Relaxed point defects in AlF3 (R-3c)

Each is one defect in a periodic cell, named by the atoms that it adds and removes. Nearby atoms may have rearranged, and its site needn't be the most stable one. Unless it was free, the lattice is the bulk crystal's, which may come from another functional.

One interstitial H atom (Al16F48H, charge -1), loosely relaxed in r2SCAN:
65
Lattice="-4.8824 -8.4566 0 -9.7648 0 0 -4.8824 -2.8189 -8.3226" pbc="T T T"
Al -14.65 -11.259 -8.296
Al -17.069 -7.042 -8.307
Al -12.178 -6.996 -8.294
Al -14.618 -2.839 -8.321
F -9.356 -9.829 -7.363
F -11.246 -3.126 -7.364
F -16.072 -8.11 -7.263
F -13.632 -7.421 -7.328
F -8.743 -7.372 -7.277
F -11.882 -5.582 -7.29
F -6.879 -5.625 -7.272
F -13.616 -3.895 -7.322
F -8.753 -3.883 -7.251
F -6.304 -3.149 -7.274
F -14.253 -9.876 -7.215
F -11.169 -8.058 -7.226
Al -9.725 -8.489 -6.234
Al -14.621 -8.415 -6.219
Al -7.305 -4.222 -6.223
Al -12.227 -3.995 -6.076
F -10.694 -4.836 -5.37
F -8.254 -8.85 -5.286
F -14.978 -6.933 -5.273
F -10.759 -9.555 -5.207
F -13.154 -8.755 -5.209
F -8.26 -5.326 -5.165
F -5.878 -4.528 -5.172
F -7.75 -2.813 -5.192
F -3.696 -2.796 -5.232
F -15.59 -9.304 -5.067
F -10.079 -7.173 -5.09
F -13.151 -5.236 -5.114
H -11.395 -2.86 -5.121
Al -12.223 -1.632 -4.3
Al -12.191 -9.86 -4.161
Al -9.74 -5.67 -4.173
Al -14.612 -5.597 -4.149
F -9.404 -4.191 -3.193
F -11.76 -8.457 -3.117
F -7.008 -8.487 -3.129
F -13.621 -6.711 -3.117
F -11.2 -5.973 -3.137
F -6.282 -6.015 -3.141
F -6.312 -2.472 -3.103
F -8.764 -1.739 -3.141
F -3.868 -1.743 -3.09
F -8.758 -6.64 -3.036
F -4.468 -4.246 -3.036
F -11.262 -2.444 -2.954
Al -7.298 -7.087 -2.091
Al -12.187 -7.04 -2.082
Al -9.769 -2.821 -2.085
Al -4.861 -2.789 -2.063
F -13.186 -8.119 -1.056
F -10.744 -7.352 -1.051
F -5.857 -7.446 -1.079
F -8.314 -3.204 -1.11
F -8.323 -8.081 -0.977
F -12.612 -5.63 -1.035
F -7.622 -5.64 -1.02
F -10.734 -3.916 -1.003
F -5.856 -3.835 -0.996
F -3.426 -3.145 -1.012
F -10.145 -1.438 -1.007
F -5.276 -1.375 -1.039

One interstitial H atom (Al38F114H, atomic moments summing to 0.5 μB), relaxed in r2SCAN:
153
Lattice="0 0 -12.4839 7.3236 9.866 4.1613 12.206 -1.4094 -4.1613" pbc="T T T"
F 12.629 -0.001 -15.605
Al 12.205 1.406 -14.564
F 6.312 0.334 -13.527
F 11.195 0.337 -13.527
F 8.757 1.066 -13.531
F 13.639 1.067 -13.526
F 11.786 2.81 -13.518
Al 4.879 0.002 -12.485
Al 9.763 0.002 -12.488
Al 12.212 4.221 -12.48
F 10.779 -1.059 -11.457
F 3.448 -0.338 -11.445
F 8.331 -0.339 -11.448
F 5.301 1.407 -11.442
F 10.187 1.411 -11.446
F 3.447 3.16 -11.44
F 8.34 3.155 -11.441
F 13.218 3.153 -11.441
F 5.897 3.877 -11.431
F 10.777 3.888 -11.443
F 15.658 3.89 -11.444
F 12.629 5.634 -11.44
F 15.658 7.384 -11.445
F 18.1 8.114 -11.444
Al 12.204 -1.39 -10.407
Al 4.88 2.816 -10.4
Al 9.771 2.818 -10.4
Al 14.651 2.82 -10.403
Al 12.21 7.047 -10.4
Al 17.088 7.046 -10.403
F 2.021 0.001 -9.362
F 6.896 0.005 -9.367
F 11.798 0.025 -9.373
F 3.875 1.747 -9.362
F 8.759 1.748 -9.362
F 13.644 1.755 -9.357
F 6.314 2.479 -9.361
F 11.201 2.489 -9.359
F 4.46 4.227 -9.36
F 9.345 4.228 -9.364
F 14.227 4.232 -9.366
F 6.311 5.98 -9.366
F 11.199 5.978 -9.359
F 16.079 5.977 -9.361
F 8.755 6.703 -9.366
F 13.639 6.711 -9.361
F 11.785 8.458 -9.361
F 16.666 8.456 -9.365
Al 2.445 1.41 -8.324
Al 7.326 1.411 -8.325
Al 12.21 1.418 -8.319
Al 4.883 5.638 -8.323
Al 9.765 5.638 -8.323
Al 14.645 5.641 -8.323
F 3.454 0.34 -7.282
F 8.333 0.343 -7.282
F 13.216 0.342 -7.282
F 1.016 1.074 -7.283
F 5.895 1.074 -7.285
F 10.778 1.073 -7.28
F 2.865 2.819 -7.283
F 7.748 2.82 -7.285
F 12.632 2.824 -7.279
F 5.894 4.57 -7.283
F 10.774 4.567 -7.282
F 15.651 4.571 -7.281
F 8.334 5.299 -7.283
F 13.214 5.3 -7.283
F 5.305 7.046 -7.282
F 10.184 7.048 -7.282
F 15.068 7.048 -7.282
F 8.333 8.796 -7.283
F 13.211 8.797 -7.284
Al 4.891 0.004 -6.246
Al 9.764 0.004 -6.24
Al 7.325 4.228 -6.243
Al 12.204 4.231 -6.241
Al 9.765 8.458 -6.243
Al 14.64 8.461 -6.246
F 6.323 -0.336 -5.206
F 11.196 -0.337 -5.199
F 4.463 1.414 -5.209
F 9.34 1.41 -5.201
F 14.215 1.409 -5.198
F 6.315 3.157 -5.205
F 11.194 3.157 -5.204
F 3.875 3.889 -5.206
F 8.755 3.888 -5.201
F 13.63 3.892 -5.196
F 6.907 5.635 -5.2
F 11.784 5.639 -5.205
F 16.683 5.639 -5.202
F 8.755 7.393 -5.2
F 13.634 7.386 -5.207
F 18.47 7.473 -5.203
F 6.311 8.115 -5.199
F 11.197 8.119 -5.204
F 16.053 8.118 -5.193
Al 4.882 2.816 -4.166
Al 9.764 2.815 -4.163
Al 14.638 2.817 -4.157
Al 7.324 7.047 -4.161
Al 12.209 7.048 -4.165
Al 17.074 7.06 -4.156
F 2.863 0.008 -3.12
F 7.749 -0.004 -3.123
F 5.892 1.746 -3.125
F 10.774 1.746 -3.122
F 3.449 2.48 -3.124
F 8.333 2.477 -3.122
F 13.21 2.481 -3.118
F 5.291 4.226 -3.134
F 10.188 4.22 -3.12
F 15.067 4.227 -3.121
F 8.349 5.985 -3.123
F 13.217 5.976 -3.123
F 5.891 6.691 -3.124
F 10.782 6.697 -3.136
F 15.651 6.704 -3.12
F 7.729 8.466 -3.123
F 12.631 8.458 -3.125
F 17.498 8.46 -3.108
Al 2.44 1.416 -2.078
Al 7.323 1.401 -2.085
Al 4.869 5.626 -2.084
Al 9.783 5.631 -2.084
Al 14.644 5.634 -2.077
F 11.212 5.272 -1.052
F 1.431 0.341 -1.042
F 3.871 1.075 -1.039
F 6.915 2.795 -1.031
F 3.845 4.568 -1.05
F 8.748 4.581 -1.04
F 13.645 4.56 -1.036
F 6.264 5.211 -1.039
F 16.079 5.298 -1.042
H 7.33 7.046 -1.039
F 9.444 7.048 -1.041
F 14.223 7.044 -1.039
F 11.212 8.821 -1.028
F 16.08 8.797 -1.038
F 8.748 9.515 -1.04
Al 0 0 -0.001
Al 7.322 4.209 0.004
Al 9.783 8.464 0.004
Al 14.649 8.454 -0.002
F 7.73 5.628 1.043
F 5.891 7.403 1.042
F 8.349 8.109 1.042
F 13.221 8.116 1.042
F 10.784 7.398 1.054
Al 7.324 7.048 2.08
F 6.906 8.459 3.118
